Relaxed surfaces of FePSrN2HfHBa (P4/nmm)

Miller indices refer to the conventional cell with roughly a = 4.1 Å, c = 16.1 Å. A slab's termination, or an adsorbate's site, needn't be the most stable one. Unless it was free, the lattice is the bulk crystal's, which may come from another functional.

A (001) slab (4 Ba, 4 Fe, 4 H, 4 Hf, 8 N, 4 P and 4 Sr atoms), relaxed in r2SCAN:
32
Lattice="6.0107 0 0 0 6.0416 0 0 0 28.4537" pbc="T T F"
H 3.005 1.51 7.899
H 0 4.531 7.899
Ba 0 1.51 8.193
Ba 3.005 4.531 8.193
N 1.503 0 9.919
N 4.508 0 9.919
N 1.503 3.021 9.919
N 4.508 3.021 9.919
Hf 3.005 1.51 9.955
Hf 0 4.531 9.955
Sr 0 1.51 11.532
Sr 3.005 4.531 11.532
P 3.005 1.51 13.065
P 0 4.531 13.065
Fe 1.503 0 14.227
Fe 4.508 0 14.227
Fe 1.503 3.021 14.227
Fe 4.508 3.021 14.227
P 0 1.51 15.389
P 3.005 4.531 15.389
Sr 3.005 1.51 16.922
Sr 0 4.531 16.922
N 1.503 0 18.534
N 4.508 0 18.534
Hf 0 1.51 18.499
N 1.503 3.021 18.534
N 4.508 3.021 18.534
Hf 3.005 4.531 18.499
Ba 3.005 1.51 20.261
Ba 0 4.531 20.261
H 0 1.51 20.555
H 3.005 4.531 20.555
